Relaxed point defects in TeCs2I6 (Fm-3m)

Each is one defect in a periodic cell, named by the atoms that it adds and removes. Nearby atoms may have rearranged, and its site needn't be the most stable one. Unless it was free, the lattice is the bulk crystal's, which may come from another functional.

One interstitial H atom (Cs12HI36Te6, charge +1), loosely relaxed in r2SCAN:
55
Lattice="11.9038 -5.9519 5.9519 11.9038 5.9519 -5.9519 5.9519 11.9038 5.9519" pbc="T T T"
Te 11.815 5.942 -5.84
Cs 8.902 2.905 -2.899
I 12.063 5.948 -2.918
Cs 14.805 9.134 -2.896
I 20.679 5.949 -0.307
I 8.925 5.972 -0.074
I 11.853 2.915 0.012
I 5.965 3.038 -0.023
I 17.794 2.988 -0.021
Te 17.741 5.951 0.049
I 17.749 8.899 -0.031
I 11.907 8.993 -0.002
I 14.832 11.993 -0.006
I 8.896 -0.027 0.093
I 20.902 -0.027 0.123
I 17.897 14.899 0.096
I 14.81 5.943 0.194
H 4.093 0.024 1.442
Cs 14.893 -2.88 2.92
I 5.623 0.034 2.851
Cs 8.933 3.046 2.94
I 5.997 5.968 2.947
I 17.981 5.959 2.881
Cs 8.937 8.835 2.923
I 11.881 11.921 2.938
I 11.907 -0.046 2.984
I 17.845 0.065 2.97
Cs 14.813 2.922 3.005
Cs 20.872 3.009 3.017
I 11.837 5.951 3.021
I 23.721 6.016 2.967
Cs 14.813 8.969 3.013
Cs 20.839 8.969 2.96
I 17.764 11.84 3.021
I 23.876 11.86 2.994
Cs 20.783 14.686 3.062
I 9.05 11.922 5.842
Te 17.87 0.034 5.929
I 11.877 2.961 5.945
I 17.853 2.999 5.942
I 14.87 5.914 5.904
Te 23.774 6.005 5.938
I 11.875 -3.004 6.014
I 14.907 -0.006 5.959
I 8.938 5.92 6.003
Te 11.902 5.914 5.969
I 20.812 5.984 5.966
I 11.884 8.873 5.976
I 17.825 8.894 5.966
I 23.782 8.959 5.955
Te 17.805 11.859 5.982
I 20.771 11.87 5.953
Cs 14.901 2.94 8.876
Cs 14.889 8.86 8.865
I 17.933 5.914 9.054

One interstitial H atom (Cs12HI36Te6, charge -1), loosely relaxed in r2SCAN:
55
Lattice="11.9038 -5.9519 5.9519 11.9038 5.9519 -5.9519 5.9519 11.9038 5.9519" pbc="T T T"
Cs 14.91 9.07 -3.157
I 11.968 5.893 -3.051
I 11.978 2.888 -0.109
I 20.824 5.945 -0.052
I 17.831 8.881 -0.055
I 17.826 14.824 -0.067
I 5.999 2.965 -0.013
I 17.855 2.97 -0.013
H 10.966 5.808 -0.031
Te 5.986 5.922 -0.027
I 9.283 5.872 -0.025
I 14.89 5.911 0.007
Te 17.841 5.93 -0.029
I 11.933 8.942 0.001
I 14.83 11.904 -0.043
I 11.923 0 2.873
Cs 20.799 2.943 2.95
I 6.024 5.899 2.93
I 17.869 5.92 2.932
I 17.814 11.8 2.893
Cs 14.842 14.803 2.893
Cs 20.811 14.841 2.909
I 5.914 -0.001 2.972
I 17.875 -0.008 2.958
Cs 8.895 2.938 2.952
I 23.752 5.948 3.012
I 11.927 5.96 3.011
Cs 8.891 8.945 2.985
Cs 14.848 8.929 2.968
Cs 20.802 8.897 2.965
I 11.885 11.903 2.986
I 23.82 11.873 2.974
Cs 14.925 -2.857 3.101
Cs 14.932 2.828 3.106
I 11.856 -3.056 5.924
I 14.134 -0.003 5.918
I 17.904 2.937 5.925
I 14.85 5.972 5.944
Te 23.767 5.952 5.939
I 23.778 8.903 5.918
Te 17.849 11.845 5.901
I 20.809 11.842 5.874
I 26.77 11.836 5.944
I 8.875 11.889 5.882
I 14.893 11.88 5.919
I 11.906 3.025 5.952
I 8.934 5.942 5.954
Te 11.882 5.948 5.969
I 20.819 5.928 5.975
I 17.858 8.885 5.963
I 11.874 8.957 5.975
Cs 14.944 2.805 8.765
I 17.81 5.95 8.9
Cs 14.858 8.905 8.907
Te 17.819 5.918 11.85

One interstitial H atom (Cs12HI36Te6, atomic moments summing to 0.6 μB), loosely relaxed in r2SCAN:
55
Lattice="11.9038 -5.9519 5.9519 11.9038 5.9519 -5.9519 5.9519 11.9038 5.9519" pbc="T T T"
I 12.25 5.937 -3.051
Cs 8.963 2.952 -2.94
Cs 14.783 9.117 -2.9
I 20.764 5.954 -0.151
I 5.978 3.017 -0.109
I 8.919 5.994 -0.126
I 14.884 11.97 -0.065
I 11.858 2.968 0.009
I 17.851 2.993 0.025
I 17.805 8.889 -0.047
I 11.928 8.962 0.016
Te 11.917 11.922 0.047
I 17.876 14.892 -0.01
Te 11.859 -0.005 0.059
Te 17.817 5.947 0.102
I 8.903 -0.023 0.153
I 20.875 -0.007 0.244
I 14.877 5.927 0.199
H 4.405 0.007 1.183
I 5.342 0.017 2.572
Cs 14.889 -2.838 2.916
I 6.019 5.861 2.948
Cs 8.912 8.797 2.927
Cs 8.88 -3.001 3.009
I 11.938 0.026 3.005
I 17.786 0.12 2.988
Cs 8.947 3 2.989
Cs 14.892 3.023 3.018
Cs 20.766 3.105 3.011
I 11.8 5.924 3.022
I 23.689 5.993 3.022
Cs 14.928 8.879 2.998
Cs 20.757 8.885 2.981
I 12.099 11.86 2.981
I 17.735 11.873 3.039
I 23.852 11.869 2.997
Cs 20.765 14.676 3.068
I 17.931 5.99 3.296
I 8.881 11.924 5.375
I 11.879 -3 5.935
Te 17.859 0.017 5.938
I 14.808 5.941 5.913
I 11.869 8.865 5.935
I 20.773 11.897 5.942
I 14.899 -0.014 6.004
I 11.888 2.955 5.998
I 17.825 2.961 6.048
I 8.897 5.909 6.037
Te 11.87 5.916 5.979
I 23.794 8.933 5.996
I 17.836 8.958 6.032
I 20.88 5.954 6.159
Cs 14.832 2.942 8.933
I 17.558 5.945 8.925
Te 17.821 5.947 11.868
